Relaxed crystal structures

Ag2HgSnSe4 (Pmn21), relaxed in HSE06+D3:
{"group": "Pmn2_1", "cell": {"a": 8.301, "b": 7.399, "c": 7.012}, "sites": [["Ag", "4b", 0.2447, 0.1758, 0], ["Hg", "2a", 0, 0.3519, 0.4753], ["Sn", "2a", 0, 0.6673, 0.9816], ["Se", "2a", 0, 0.3497, 0.8552], ["Se", "2a", 0, 0.68, 0.342], ["Se", "4b", 0.255, 0.1591, 0.3687]]}

Cu2MgSiSe4 (Pmn21), relaxed in HSE06+D3:
{"group": "Pmn2_1", "cell": {"a": 7.858, "b": 6.709, "c": 6.447}, "sites": [["Cu", "4b", 0.2466, 0.1794, 0], ["Mg", "2a", 0, 0.3466, 0.4861], ["Si", "2a", 0, 0.6769, 0.9896], ["Se", "2a", 0, 0.3561, 0.8821], ["Se", "2a", 0, 0.6951, 0.3412], ["Se", "4b", 0.2322, 0.8409, 0.8689]]}

Cu2ZnSiSe4 (Pmn21), relaxed in HSE06+D3:
{"group": "Pmn2_1", "cell": {"a": 7.643, "b": 6.717, "c": 6.397}, "sites": [["Cu", "4b", 0.2471, 0.1744, 0], ["Zn", "2a", 0, 0.3491, 0.4876], ["Si", "2a", 0, 0.6696, 0.9883], ["Se", "2a", 0, 0.3528, 0.8698], ["Se", "2a", 0, 0.6807, 0.3435], ["Se", "4b", 0.2398, 0.8371, 0.871]]}

Cu2CdSiSe4 (Pmn21), relaxed in HSE06+D3:
{"group": "Pmn2_1", "cell": {"a": 7.913, "b": 6.738, "c": 6.507}, "sites": [["Cu", "4b", 0.2529, 0.1774, 0], ["Cd", "2a", 0, 0.6508, 0.0079], ["Si", "2a", 0, 0.3213, 0.5089], ["Se", "2a", 0, 0.2937, 0.1608], ["Se", "2a", 0, 0.6444, 0.605], ["Se", "4b", 0.2284, 0.1574, 0.6343]]}

Cu2ZnSiTe4 (Pmn21), relaxed in HSE06+D3:
{"group": "Pmn2_1", "cell": {"a": 8.271, "b": 7.188, "c": 6.863}, "sites": [["Cu", "4b", 0.2479, 0.1732, 0], ["Zn", "2a", 0, 0.3461, 0.4917], ["Si", "2a", 0, 0.6676, 0.9922], ["Te", "2a", 0, 0.3404, 0.8736], ["Te", "2a", 0, 0.683, 0.3572], ["Te", "4b", 0.2432, 0.8398, 0.8689]]}

Ag2CdSiSe4 (Pmn21), relaxed in HSE06+D3:
{"group": "Pmn2_1", "cell": {"a": 7.933, "b": 7.253, "c": 6.842}, "sites": [["Ag", "4b", 0.2407, 0.1785, 0], ["Cd", "2a", 0, 0.3611, 0.4753], ["Si", "2a", 0, 0.6762, 0.9796], ["Se", "2a", 0, 0.3867, 0.8606], ["Se", "2a", 0, 0.6834, 0.31], ["Se", "4b", 0.2304, 0.8345, 0.8758]]}
